Relaxed point defects in Ca3In2O6 (Pmc21)

Each is one defect in a periodic cell, named by the atoms that it adds and removes. Nearby atoms may have rearranged, and its site needn't be the most stable one. Unless it was free, the lattice is the bulk crystal's, which may come from another functional.

Fe in place of one In atom (Ca36FeIn23O72, charge -1, atomic moments summing to 3.9 μB), loosely relaxed in r2SCAN:
132
Lattice="9.6607 0 0 0 10.9157 0 0 0 16.5935" pbc="T T T"
Ca 0 1.19 0.03
Ca 3.22 1.189 0.031
Ca 6.44 1.189 0.032
Ca 1.606 6.7 0.014
Ca 4.831 6.7 0.001
Ca 8.055 6.701 0.014
O 1.607 2.731 0.838
O 4.83 2.731 0.826
O 8.053 2.731 0.839
O 0 8.191 0.868
O 3.222 8.137 0.975
O 6.438 8.137 0.975
In 0.001 4.175 1.471
In 3.223 4.176 1.458
In 6.438 4.176 1.458
In 1.605 9.529 1.556
In 4.83 9.533 1.556
In 8.056 9.528 1.556
O 1.611 5.566 1.995
O 4.831 5.574 1.987
O 8.05 5.566 1.995
O 0 0.023 2.329
O 3.22 0.017 2.33
O 6.442 0.017 2.329
Ca 1.605 1.681 3.128
Ca 4.831 1.662 3.119
Ca 8.056 1.681 3.128
Ca 3.213 6.847 3.227
Ca 6.447 6.847 3.227
O 0.001 3.236 3.441
O 3.228 3.213 3.4
O 6.433 3.213 3.399
Ca 0.001 6.725 3.385
O 1.604 8.637 3.541
O 4.829 8.644 3.547
O 8.055 8.637 3.541
In -0.001 9.85 4.528
In 3.216 9.852 4.534
In 6.443 9.852 4.534
O 4.831 5.79 4.838
O 1.615 5.77 4.857
O 8.049 5.77 4.857
O 1.61 0.353 5
O 4.83 0.352 5.007
O 8.05 0.353 5
Fe 0.001 4.286 5.067
In 3.192 4.357 5.171
In 6.471 4.357 5.171
O 1.65 3.208 6.177
O 4.832 3.217 6.179
O 8.013 3.208 6.176
O 0 8.711 6.264
O 3.217 8.731 6.284
O 6.445 8.731 6.285
Ca 0.001 1.535 6.516
Ca 3.217 1.452 6.552
Ca 6.445 1.452 6.553
Ca 1.607 7.167 6.669
Ca 4.831 7.189 6.675
Ca 8.054 7.167 6.669
O 3.224 5.824 7.744
O 6.438 5.825 7.744
O 0.001 5.861 7.794
O 8.053 0.441 7.95
O 1.61 0.441 7.95
O 4.832 0.433 7.959
Ca 1.6 4.234 8.252
Ca 4.831 4.225 8.278
Ca 8.061 4.235 8.251
Ca 0.001 9.735 8.275
Ca 3.217 9.726 8.308
Ca 6.445 9.726 8.308
O 4.831 8.205 9.149
O 1.615 8.22 9.162
O 8.047 8.22 9.162
O 0 2.793 9.266
O 3.221 2.789 9.269
O 6.441 2.789 9.269
In 1.61 1.389 9.834
In 4.831 1.387 9.841
In 8.051 1.388 9.833
In 3.217 6.75 9.757
In 6.443 6.75 9.757
In 0 6.756 9.769
O 1.618 5.343 10.29
O 4.83 5.348 10.287
O 8.042 5.343 10.289
O 0 10.912 10.63
O 3.222 10.909 10.631
O 6.439 10.908 10.631
Ca 4.831 9.249 11.403
Ca 1.61 9.252 11.401
Ca 8.051 9.252 11.401
Ca -0.001 4.061 11.48
Ca 3.218 4.062 11.485
Ca 6.442 4.062 11.484
O 0 7.694 11.732
O 3.22 7.697 11.729
O 6.44 7.697 11.729
O 1.608 2.271 11.835
O 4.829 2.273 11.837
O 8.051 2.271 11.835
In -0.001 1.053 12.826
In 3.218 1.061 12.819
In 6.441 1.061 12.818
O 1.61 5.115 13.143
O 4.831 5.116 13.142
O 8.05 5.115 13.143
O 1.612 10.552 13.306
O 4.83 10.555 13.303
O 8.047 10.552 13.306
In 0 6.54 13.488
In 3.222 6.543 13.484
In 6.441 6.543 13.483
O 1.615 7.687 14.489
O 4.832 7.694 14.486
O 8.048 7.687 14.489
O 0 2.169 14.586
O 3.219 2.167 14.585
O 6.441 2.167 14.585
Ca 3.22 9.483 14.847
Ca 6.443 9.484 14.847
Ca 0.001 9.462 14.892
Ca 1.609 3.712 14.988
Ca 4.83 3.71 14.986
Ca 8.052 3.712 14.988
O 0 5.116 16.015
O 3.22 5.116 16.013
O 6.441 5.116 16.013
O 1.62 10.491 16.26
O 4.831 10.48 16.258
O 8.042 10.492 16.26

Fe in place of one In atom (Ca36FeIn23O72, charge +1, atomic moments summing to 3.9 μB), loosely relaxed in r2SCAN:
132
Lattice="9.6607 0 0 0 10.9157 0 0 0 16.5935" pbc="T T T"
Ca 6.441 1.188 0.022
Ca 1.61 6.703 0.007
Ca 4.83 6.7 0.004
Ca 8.051 6.701 0.004
O 1.61 2.731 0.824
O 4.826 2.731 0.825
O 8.055 2.732 0.825
O 0.003 8.144 0.985
O 3.217 8.144 0.985
O 6.44 8.146 0.982
In 0.001 4.176 1.459
In 3.22 4.176 1.46
In 6.44 4.18 1.45
In 1.61 9.549 1.562
In 4.826 9.542 1.56
In 8.055 9.542 1.559
O 1.61 5.57 1.993
O 4.831 5.571 1.991
O 8.05 5.57 1.991
O 0.007 0.025 2.35
O 3.214 0.025 2.349
O 6.441 0.021 2.336
Ca 1.61 1.666 3.139
Ca 4.829 1.675 3.11
Ca 8.052 1.675 3.109
Ca 0.001 6.868 3.194
Ca 3.219 6.868 3.194
Ca 6.44 6.866 3.204
O 0.004 3.224 3.423
O 3.218 3.223 3.423
O 6.441 3.226 3.418
O 1.61 8.667 3.574
O 4.825 8.656 3.561
O 8.055 8.656 3.561
In 6.44 9.865 4.536
In 3.225 9.862 4.56
In 9.656 9.862 4.561
O 1.611 5.81 4.855
O 4.831 5.802 4.85
O 8.051 5.802 4.851
O 4.829 0.378 5.017
O 8.051 0.378 5.017
O 1.611 0.373 5.103
In 0.004 4.38 5.17
In 3.219 4.381 5.169
In 6.441 4.373 5.169
O 1.611 3.221 6.19
O 4.825 3.225 6.194
O 8.059 3.224 6.194
O 6.44 8.743 6.29
O 0.006 8.787 6.347
O 3.215 8.786 6.345
Ca 6.441 1.436 6.55
Ca 3.245 1.458 6.555
Ca 9.637 1.456 6.553
Ca 1.61 7.225 6.701
Ca 4.824 7.215 6.689
Ca 8.057 7.215 6.69
O 3.223 5.797 7.73
O 6.441 5.794 7.734
O 9.659 5.797 7.729
O 4.817 0.441 7.965
O 8.065 0.442 7.965
O 1.611 0.594 8.245
Ca 1.61 4.231 8.283
Ca 4.834 4.219 8.292
Ca 8.047 4.219 8.291
Ca 6.441 9.722 8.308
Ca 3.225 9.739 8.383
Ca 9.656 9.74 8.385
O 1.61 8.191 9.144
O 8.052 8.189 9.149
O 4.829 8.189 9.15
O 0.13 2.666 9.305
O 3.095 2.668 9.3
O 6.441 2.759 9.253
Fe 1.61 1.463 9.823
In 0.002 6.73 9.764
In 3.218 6.73 9.765
In 6.44 6.723 9.761
In 4.823 1.355 9.857
In 8.057 1.354 9.858
O 1.61 5.326 10.284
O 4.819 5.314 10.283
O 8.061 5.313 10.283
O 0.048 0.017 10.613
O 3.168 0.02 10.609
O 6.439 10.873 10.623
Ca 1.609 9.248 11.406
Ca 4.839 9.205 11.427
Ca 8.041 9.205 11.428
Ca 0 4.049 11.511
Ca 3.22 4.048 11.51
Ca 6.44 4.052 11.512
O 1.61 2.168 11.58
O 0.005 7.68 11.719
O 3.214 7.68 11.719
O 6.44 7.655 11.721
O 4.827 2.257 11.818
O 8.052 2.258 11.818
In 3.227 1.02 12.783
In 6.44 1.049 12.836
In 9.651 1.018 12.783
O 1.61 5.081 13.12
O 4.828 5.107 13.133
O 8.053 5.108 13.133
O 4.832 10.54 13.288
O 8.047 10.539 13.289
O 1.609 10.557 13.29
In 0.001 6.533 13.482
In 3.221 6.532 13.482
In 6.44 6.528 13.503
O 0.022 2.188 14.501
O 3.197 2.188 14.501
O 1.612 7.676 14.476
O 4.83 7.69 14.481
O 8.053 7.689 14.48
O 6.441 2.17 14.579
Ca 0.001 9.473 14.854
Ca 3.221 9.474 14.853
Ca 6.441 9.476 14.863
Ca 1.61 3.73 15.001
Ca 4.827 3.711 14.979
Ca 8.054 3.711 14.979
O 3.222 5.119 16.01
O 6.441 5.122 15.997
O 9.659 5.12 16.009
O 1.611 10.484 16.254
O 4.825 10.484 16.257
O 8.058 10.484 16.258
Ca 0.004 1.201 16.572
Ca 3.217 1.201 16.571

Fe in place of one In atom (Ca36FeIn23O72, charge +3, atomic moments summing to 2 μB), loosely relaxed in r2SCAN:
132
Lattice="9.6607 0 0 0 10.9157 0 0 0 16.5935" pbc="T T T"
Ca 0.005 1.192 0.022
Ca 3.217 1.192 0.022
Ca 6.442 1.187 0.035
Ca 1.611 6.721 0.016
Ca 4.827 6.72 0.011
Ca 8.055 6.72 0.011
O 1.61 2.74 0.826
O 4.831 2.745 0.812
O 8.051 2.745 0.812
O 0.001 8.149 0.979
O 3.22 8.15 0.979
O 6.44 8.155 0.964
In 0 4.176 1.477
In 3.221 4.176 1.477
In 6.441 4.18 1.459
In 1.61 9.545 1.554
In 4.829 9.543 1.552
In 8.053 9.543 1.552
O 1.61 5.569 1.991
O 4.835 5.569 1.984
O 8.047 5.569 1.985
O 0.006 0.024 2.344
O 3.215 0.024 2.344
O 6.441 0.022 2.328
Ca 1.611 1.666 3.143
Ca 4.832 1.669 3.113
Ca 8.051 1.67 3.113
Ca 0.001 6.863 3.199
Ca 3.22 6.863 3.198
Ca 6.44 6.862 3.203
O 0.001 3.214 3.427
O 3.221 3.214 3.427
O 6.441 3.215 3.413
O 1.61 8.662 3.565
O 4.829 8.653 3.557
O 8.051 8.653 3.557
In 3.224 9.86 4.527
In 6.44 9.869 4.516
In 9.656 9.86 4.527
O 1.61 5.798 4.856
O 4.833 5.792 4.853
O 8.048 5.792 4.854
O 4.827 0.363 5.022
O 8.053 0.363 5.022
O 1.61 0.354 5.097
In 0.002 4.37 5.169
In 3.218 4.37 5.168
In 6.441 4.359 5.155
O 1.611 3.207 6.198
O 4.824 3.212 6.199
O 8.058 3.212 6.199
O 6.439 8.749 6.292
O 0.008 8.775 6.326
O 3.212 8.774 6.324
Ca 3.242 1.439 6.52
Ca 6.44 1.426 6.543
Ca 9.639 1.438 6.52
Ca 1.61 7.188 6.7
Ca 4.825 7.193 6.682
Ca 8.054 7.194 6.682
O 3.224 5.784 7.733
O 6.44 5.8 7.743
O 9.655 5.786 7.733
O 4.804 0.442 7.982
O 8.075 0.442 7.982
O 1.61 0.565 8.231
Ca 1.608 4.213 8.283
Ca 4.847 4.231 8.269
Ca 8.031 4.232 8.268
Ca 6.439 9.719 8.328
Ca 0 9.723 8.362
Ca 3.219 9.723 8.361
O 1.609 8.184 9.143
O 6.439 2.759 9.249
O 4.826 8.191 9.168
O 8.053 8.191 9.169
O 0.246 2.572 9.362
O 2.972 2.571 9.361
In 0.004 6.718 9.766
In 3.212 6.718 9.766
In 6.438 6.707 9.77
Fe 1.608 1.377 9.851
In 4.835 1.357 9.851
In 8.043 1.358 9.851
O 1.608 5.309 10.283
O 4.808 5.29 10.276
O 8.068 5.291 10.276
O 0.213 0.131 10.523
O 3.007 0.129 10.523
O 6.439 10.857 10.62
Ca 1.61 9.214 11.423
Ca 0.01 4.059 11.546
Ca 3.206 4.058 11.546
Ca 6.439 4.057 11.526
Ca 4.857 9.138 11.452
Ca 8.021 9.137 11.453
O 1.609 2.164 11.644
O 6.439 7.61 11.74
O 0.008 7.668 11.72
O 3.21 7.668 11.72
O 4.813 2.238 11.8
O 8.065 2.237 11.8
In 0.006 1.033 12.793
In 3.212 1.033 12.792
In 6.439 1.024 12.8
O 1.61 5.076 13.135
O 4.821 5.092 13.143
O 8.062 5.092 13.143
O 4.807 10.55 13.246
O 8.071 10.55 13.246
O 1.609 10.563 13.277
In 0.002 6.532 13.5
In 3.22 6.531 13.499
In 6.442 6.498 13.549
O 0.026 2.191 14.522
O 3.193 2.192 14.52
O 6.44 2.164 14.546
O 1.612 7.681 14.477
O 4.83 7.694 14.475
O 8.054 7.695 14.475
Ca 0.004 9.472 14.862
Ca 3.218 9.472 14.862
Ca 6.442 9.464 14.883
Ca 4.827 3.727 15.01
Ca 8.054 3.727 15.01
Ca 1.61 3.757 15.04
O 3.223 5.127 16.008
O 6.44 5.14 15.967
O 9.658 5.127 16.008
O 4.828 10.494 16.246
O 8.056 10.493 16.246
O 1.612 10.492 16.25

Fe in place of one In atom (Ca36FeIn23O72, charge -3, atomic moments summing to 3.9 μB), loosely relaxed in r2SCAN:
132
Lattice="9.6607 0 0 0 10.9157 0 0 0 16.5935" pbc="T T T"
Ca 0 1.191 0.037
Ca 3.221 1.19 0.039
Ca 6.44 1.19 0.039
Ca 1.606 6.693 0.004
Ca 8.054 6.693 0.004
O 1.609 2.71 0.861
O 4.832 2.71 0.851
O 8.055 2.71 0.861
O 0.001 8.181 0.873
O 3.223 8.131 0.979
O 6.439 8.131 0.979
In 0 4.169 1.48
In 3.222 4.17 1.472
In 6.439 4.17 1.471
In 1.603 9.523 1.553
In 4.831 9.53 1.553
In 8.057 9.523 1.553
O 1.608 5.576 2.004
O 4.83 5.584 1.997
O 8.051 5.575 2.004
O 3.217 0.019 2.332
O 6.441 0.02 2.331
O 9.659 0.024 2.331
Ca 1.605 1.681 3.127
Ca 4.831 1.666 3.122
Ca 8.057 1.682 3.127
Ca 3.213 6.846 3.227
Ca 6.447 6.847 3.225
O 3.227 3.211 3.419
O 6.435 3.213 3.42
Ca -0.001 6.73 3.381
O 0.002 3.23 3.457
O 1.604 8.633 3.542
O 4.83 8.642 3.548
O 8.056 8.634 3.542
In 3.214 9.853 4.535
In 6.443 9.853 4.535
In 9.659 9.852 4.529
O 4.833 5.802 4.841
O 1.615 5.786 4.859
O 8.05 5.785 4.86
O 1.607 0.359 5.001
O 4.827 0.357 5.008
O 8.049 0.359 5.001
Fe 0.003 4.296 5.073
In 3.191 4.366 5.187
In 6.474 4.366 5.189
O 1.649 3.206 6.186
O 4.833 3.214 6.189
O 8.018 3.206 6.186
O 0.001 8.713 6.27
O 3.217 8.731 6.288
O 6.445 8.731 6.288
Ca 0.002 1.538 6.521
Ca 3.218 1.455 6.553
Ca 6.446 1.455 6.553
Ca 1.607 7.172 6.674
Ca 4.83 7.194 6.681
Ca 8.054 7.173 6.675
O 3.225 5.817 7.727
O 6.437 5.816 7.726
O 0.001 5.854 7.779
O 1.61 0.438 7.937
O 4.832 0.429 7.946
O 8.054 0.438 7.937
Ca 1.601 4.232 8.252
Ca 4.83 4.224 8.279
Ca 8.06 4.232 8.252
Ca 0.001 9.739 8.28
Ca 3.217 9.73 8.309
Ca 6.445 9.73 8.309
O 1.614 8.219 9.135
O 4.83 8.205 9.122
O 8.047 8.219 9.134
O 0 2.788 9.239
O 3.22 2.783 9.243
O 6.44 2.782 9.243
In 1.609 1.386 9.829
In 4.83 1.383 9.836
In 8.053 1.387 9.829
In 0 6.757 9.759
In 3.217 6.751 9.75
In 6.443 6.751 9.75
O 1.617 5.335 10.278
O 4.829 5.342 10.278
O 8.042 5.335 10.278
O 0 10.897 10.603
O 3.221 10.894 10.603
O 6.44 10.894 10.603
Ca 1.608 9.255 11.397
Ca 4.83 9.254 11.4
Ca 8.052 9.255 11.398
Ca 3.217 4.072 11.498
Ca 6.441 4.072 11.497
Ca 9.659 4.07 11.495
O 0 7.702 11.705
O 3.221 7.707 11.704
O 6.44 7.708 11.704
O 1.606 2.271 11.829
O 4.828 2.273 11.831
O 8.05 2.271 11.829
In 0.001 1.059 12.838
In 3.218 1.067 12.83
In 6.442 1.067 12.83
O 1.615 5.089 13.13
O 4.834 5.091 13.13
O 8.053 5.089 13.13
O 1.613 10.551 13.303
O 4.831 10.556 13.3
O 8.05 10.552 13.303
In 0.002 6.548 13.48
In 3.222 6.552 13.477
In 6.442 6.552 13.476
O 1.614 7.713 14.504
O 4.829 7.721 14.501
O 8.043 7.714 14.504
O 0.001 2.174 14.602
O 3.22 2.172 14.602
O 6.442 2.172 14.602
Ca 3.218 9.483 14.847
Ca 6.441 9.483 14.846
Ca -0.001 9.458 14.893
Ca 1.611 3.721 14.984
Ca 4.831 3.719 14.986
Ca 8.052 3.721 14.984
O 0.001 5.095 16.043
O 3.221 5.096 16.042
O 6.442 5.095 16.042
O 1.619 10.498 16.262
O 4.83 10.487 16.259
O 8.041 10.498 16.261
Ca 4.83 6.694 16.585

Fe in place of one In atom (Ca36FeIn23O72, atomic moments summing to 4.8 μB), relaxed in r2SCAN:
132
Lattice="9.6607 0 0 0 10.9157 0 0 0 16.5935" pbc="T T T"
Ca 6.44 1.186 0.018
Ca 1.61 6.696 0.002
Ca 4.83 6.696 -0.001
Ca 8.052 6.695 -0.001
O 1.61 2.723 0.834
O 4.829 2.726 0.837
O 8.051 2.725 0.837
O 0.001 8.133 0.989
O 3.218 8.134 0.989
O 6.44 8.137 0.983
In 0 4.173 1.46
In 3.219 4.173 1.461
In 6.442 4.177 1.457
In 1.609 9.538 1.56
In 4.827 9.537 1.557
In 8.053 9.537 1.557
O 1.609 5.57 1.995
O 4.831 5.571 1.992
O 8.051 5.572 1.993
O 0.003 0.023 2.339
O 3.216 0.023 2.339
O 6.44 0.023 2.331
Ca 1.61 1.671 3.131
Ca 4.829 1.676 3.119
Ca 8.053 1.676 3.119
Ca 0.001 6.865 3.203
Ca 3.218 6.864 3.203
Ca 6.44 6.863 3.209
O 0.002 3.228 3.425
O 3.218 3.228 3.425
O 6.441 3.23 3.426
O 1.61 8.661 3.564
O 4.826 8.654 3.555
O 8.052 8.655 3.556
In 6.438 9.865 4.54
In 3.221 9.866 4.558
In 9.659 9.865 4.559
O 4.83 5.802 4.85
O 1.61 5.807 4.854
O 8.052 5.804 4.85
O 4.83 0.373 5.012
O 8.049 0.372 5.013
O 1.609 0.374 5.053
In 0.002 4.374 5.183
In 3.22 4.375 5.184
In 6.442 4.375 5.188
O 1.611 3.224 6.188
O 4.827 3.224 6.193
O 8.057 3.224 6.193
O 6.44 8.74 6.288
O 0.002 8.769 6.326
O 3.22 8.768 6.325
Ca 0.003 1.44 6.588
Ca 3.22 1.44 6.586
Ca 6.442 1.435 6.559
Ca 1.61 7.221 6.707
Ca 4.826 7.211 6.699
Ca 8.055 7.212 6.7
O 3.225 5.798 7.724
O 6.441 5.787 7.723
O 9.657 5.799 7.725
O 4.832 0.438 7.961
O 8.052 0.437 7.961
O 1.612 0.514 8.116
Ca 1.609 4.228 8.29
Ca 4.827 4.209 8.302
Ca 8.055 4.209 8.302
Ca 6.442 9.724 8.315
Ca 0.009 9.753 8.371
Ca 3.214 9.752 8.368
O 1.611 8.181 9.134
O 4.832 8.181 9.139
O 8.05 8.181 9.14
O 0.084 2.715 9.277
O 3.138 2.715 9.276
O 6.441 2.761 9.261
Fe 1.614 1.475 9.783
In 0.002 6.736 9.766
In 3.219 6.736 9.766
In 6.44 6.728 9.76
In 4.813 1.359 9.858
In 8.072 1.359 9.857
O 1.61 5.336 10.287
O 4.822 5.326 10.286
O 8.058 5.327 10.287
O 0.004 10.898 10.624
O 3.211 10.903 10.619
O 6.44 10.882 10.625
Ca 4.834 9.233 11.418
Ca 8.047 9.232 11.42
Ca 1.61 9.28 11.386
Ca 0.016 4.028 11.498
Ca 3.205 4.03 11.499
Ca 6.441 4.052 11.504
O 1.61 2.211 11.72
O 0.007 7.695 11.717
O 3.213 7.696 11.716
O 6.439 7.673 11.719
O 4.833 2.269 11.829
O 8.047 2.269 11.828
In 0.013 1.043 12.78
In 3.205 1.043 12.781
In 6.44 1.056 12.83
O 1.61 5.099 13.131
O 4.827 5.115 13.139
O 8.054 5.114 13.139
O 1.61 10.54 13.302
O 4.831 10.551 13.296
O 8.049 10.551 13.297
In 0.003 6.542 13.466
In 3.218 6.543 13.465
In 6.442 6.536 13.484
O 0.009 2.173 14.542
O 3.211 2.174 14.542
O 1.611 7.677 14.485
O 4.831 7.69 14.481
O 8.052 7.69 14.482
O 6.44 2.172 14.585
Ca 0.001 9.486 14.833
Ca 3.22 9.486 14.832
Ca 6.441 9.485 14.847
Ca 1.61 3.713 14.984
Ca 4.827 3.708 14.975
Ca 8.054 3.707 14.976
O 0 5.108 16.02
O 3.221 5.108 16.021
O 6.44 5.114 16.01
O 1.61 10.475 16.258
O 4.828 10.477 16.258
O 8.053 10.477 16.259
Ca 0.001 1.191 16.586
Ca 3.219 1.191 16.586

Fe in place of one In atom (Ca36FeIn23O72, charge +2, atomic moments summing to 2.9 μB), loosely relaxed in r2SCAN:
132
Lattice="9.6607 0 0 0 10.9157 0 0 0 16.5935" pbc="T T T"
Ca 3.229 1.147 0.038
Ca 6.436 1.147 0.039
Ca 0.002 1.178 0.027
Ca 1.6 6.669 0.009
Ca 4.83 6.684 0.012
Ca 8.063 6.669 0.008
O 4.832 2.694 0.867
O 1.438 2.839 0.91
O 8.225 2.842 0.91
O 0 8.086 1.009
O 3.2 8.068 1.039
O 6.462 8.067 1.04
In 3.225 4.148 1.485
In 6.436 4.15 1.486
Fe 0 4.169 1.452
In 1.608 9.528 1.567
In 4.831 9.521 1.568
In 8.054 9.528 1.567
O 1.333 5.341 1.926
O 8.328 5.343 1.925
O 4.83 5.569 2.024
O 0 0.031 2.33
O 3.216 0.041 2.323
O 6.447 0.042 2.323
Ca 1.594 1.699 3.123
Ca 8.068 1.698 3.123
Ca 4.832 1.684 3.15
O 9.659 3.372 3.187
Ca 0 6.883 3.219
Ca 3.263 6.917 3.278
Ca 6.397 6.918 3.278
O 3.206 3.253 3.42
O 6.458 3.254 3.42
O 1.614 8.657 3.551
O 4.83 8.671 3.555
O 8.046 8.657 3.551
In 0 9.876 4.544
In 3.213 9.891 4.552
In 6.448 9.892 4.552
O 1.618 5.823 4.753
O 4.832 5.837 4.84
O 8.043 5.824 4.753
O 1.601 0.393 4.998
O 4.831 0.377 5.016
O 8.06 0.393 4.999
In 0.001 4.405 5.119
In 3.228 4.403 5.206
In 6.435 4.403 5.207
O 1.579 3.249 6.115
O 8.085 3.249 6.115
O 4.832 3.236 6.168
O 0.001 8.741 6.277
O 3.221 8.738 6.272
O 6.441 8.738 6.271
Ca 0.001 1.443 6.583
Ca 3.223 1.45 6.564
Ca 6.441 1.45 6.565
Ca 1.61 7.208 6.671
Ca 4.831 7.214 6.715
Ca 8.052 7.207 6.671
O 0.001 5.794 7.677
O 3.214 5.77 7.665
O 6.449 5.77 7.666
O 1.615 0.443 7.957
O 4.832 0.445 7.955
O 8.05 0.442 7.957
Ca 1.603 4.215 8.281
Ca 4.831 4.214 8.297
Ca 8.059 4.215 8.281
Ca 0.002 9.726 8.301
Ca 3.223 9.732 8.3
Ca 6.441 9.732 8.3
O 1.618 8.179 9.107
O 4.831 8.173 9.118
O 8.045 8.179 9.107
O 0.001 2.778 9.26
O 3.22 2.783 9.265
O 6.443 2.783 9.265
In 0.001 6.742 9.716
In 3.215 6.741 9.741
In 6.446 6.741 9.741
In 1.613 1.388 9.847
In 4.831 1.383 9.848
In 8.049 1.387 9.847
O 1.607 5.349 10.278
O 8.054 5.349 10.278
O 4.83 5.357 10.278
O 0.001 10.912 10.628
O 3.223 10.905 10.627
O 6.438 10.906 10.628
Ca 1.617 9.272 11.381
Ca 4.831 9.252 11.401
Ca 8.045 9.273 11.381
Ca 0.001 4.044 11.486
Ca 3.222 4.049 11.477
Ca 6.44 4.049 11.477
O 0 7.725 11.668
O 3.213 7.701 11.714
O 6.45 7.701 11.715
O 1.614 2.271 11.852
O 4.83 2.272 11.856
O 8.047 2.271 11.852
In 0 1.053 12.828
In 3.22 1.065 12.84
In 6.44 1.065 12.84
O 1.592 5.124 13.178
O 4.832 5.116 13.161
O 8.071 5.124 13.179
O 1.614 10.545 13.305
O 8.047 10.545 13.305
O 4.831 10.555 13.309
In 0.002 6.59 13.39
In 3.222 6.55 13.454
In 6.442 6.551 13.455
O 1.597 7.661 14.512
O 4.832 7.678 14.495
O 8.069 7.662 14.512
O 0 2.159 14.597
O 3.216 2.157 14.628
O 6.446 2.157 14.629
Ca 0.002 9.491 14.844
Ca 3.219 9.482 14.818
Ca 6.445 9.482 14.818
Ca 1.612 3.679 14.986
Ca 4.831 3.698 14.989
Ca 8.05 3.679 14.987
O 3.198 5.066 16.111
O 6.463 5.067 16.112
O 0.002 4.888 16.323
O 4.832 10.449 16.274
O 1.617 10.464 16.274
O 8.047 10.465 16.274

Fe in place of one In atom (Ca36FeIn23O72, charge -2, atomic moments summing to 3.2 μB), loosely relaxed in r2SCAN:
132
Lattice="9.6607 0 0 0 10.9157 0 0 0 16.5935" pbc="T T T"
Ca 3.216 1.209 0.026
Ca 6.444 1.209 0.026
Ca 4.831 6.699 -0.002
Ca 0 1.274 0.067
O 4.83 2.736 0.845
O 1.624 2.738 0.864
O 8.037 2.736 0.864
O 3.221 8.143 0.974
O 6.44 8.142 0.977
O 0 8.155 0.953
In 3.18 4.173 1.458
In 6.48 4.172 1.457
In 1.609 9.541 1.552
In 4.83 9.54 1.56
In 8.052 9.541 1.552
Fe 0 4.131 1.749
O 1.577 5.544 1.952
O 8.085 5.542 1.951
O 4.831 5.564 1.982
O -0.001 0.02 2.343
O 3.221 0.024 2.338
O 6.437 0.024 2.338
Ca 1.61 1.685 3.108
Ca 4.83 1.684 3.12
Ca 8.05 1.685 3.108
Ca 0 6.781 3.135
Ca 3.212 6.844 3.19
Ca 6.449 6.845 3.189
O 3.223 3.22 3.438
O 6.438 3.22 3.437
O 0 3.213 3.461
O 1.612 8.641 3.54
O 4.83 8.641 3.549
O 8.048 8.64 3.54
In 9.659 9.838 4.53
In 3.217 9.852 4.536
In 6.441 9.851 4.536
O 1.615 5.807 4.836
O 4.83 5.811 4.842
O 8.046 5.807 4.835
O 1.607 0.358 5.003
O 4.829 0.36 5.008
O 8.05 0.358 5.003
In 0.001 4.381 5.219
In 3.223 4.369 5.194
In 6.438 4.369 5.194
O 1.615 3.209 6.209
O 4.832 3.207 6.207
O 8.05 3.209 6.209
O 3.217 8.747 6.304
O 6.443 8.748 6.305
O 0 8.75 6.308
Ca 0.001 1.422 6.54
Ca 3.22 1.429 6.552
Ca 6.443 1.429 6.552
Ca 1.607 7.202 6.682
Ca 4.83 7.205 6.685
Ca 8.053 7.202 6.682
O 0 5.808 7.725
O 3.22 5.81 7.725
O 6.441 5.81 7.725
O 1.61 0.432 7.964
O 4.832 0.428 7.966
O 8.053 0.432 7.964
Ca 1.61 4.218 8.301
Ca 4.83 4.219 8.299
Ca 8.051 4.218 8.301
Ca 0.001 9.726 8.337
Ca 3.216 9.727 8.333
Ca 6.446 9.727 8.334
O 4.83 8.198 9.138
O 1.604 8.197 9.165
O 8.056 8.197 9.165
O 0 2.776 9.274
O 3.22 2.773 9.269
O 6.44 2.773 9.269
In -0.001 6.742 9.797
In 3.221 6.742 9.764
In 6.438 6.742 9.763
In 1.606 1.377 9.858
In 4.83 1.381 9.855
In 8.053 1.377 9.858
O 1.612 5.339 10.282
O 4.83 5.34 10.289
O 8.047 5.339 10.282
O 0 10.876 10.631
O 3.217 10.887 10.633
O 6.443 10.887 10.633
Ca 4.83 9.248 11.426
Ca -0.001 4.081 11.53
Ca 3.217 4.068 11.522
Ca 6.442 4.068 11.522
Ca 1.597 9.214 11.461
Ca 8.063 9.214 11.461
O 3.23 7.694 11.719
O 6.429 7.694 11.718
O 1.605 2.267 11.844
O 4.828 2.268 11.847
O 8.052 2.267 11.844
O 0 7.64 11.798
In 3.216 1.068 12.846
In 6.442 1.069 12.845
In -0.001 1.074 12.855
O 1.662 5.092 13.105
O 4.831 5.121 13.137
O 8 5.093 13.104
O 1.607 10.569 13.316
O 4.83 10.564 13.311
O 8.052 10.569 13.316
In 3.219 6.556 13.492
In 6.441 6.556 13.492
In 0.001 6.477 13.625
O 1.652 7.745 14.488
O 4.83 7.714 14.492
O 8.009 7.745 14.487
O 0 2.201 14.6
O 3.215 2.195 14.592
O 6.445 2.195 14.592
Ca 0 9.492 14.881
Ca 3.218 9.492 14.866
Ca 6.442 9.492 14.865
Ca 1.598 3.749 15.018
Ca 4.83 3.728 14.985
Ca 8.062 3.748 15.017
O 9.659 5.372 15.601
O 3.228 5.134 15.997
O 6.434 5.134 15.996
O 1.606 10.509 16.27
O 4.831 10.492 16.269
O 8.054 10.509 16.27
Ca 1.594 6.683 16.589
Ca 8.065 6.684 16.588
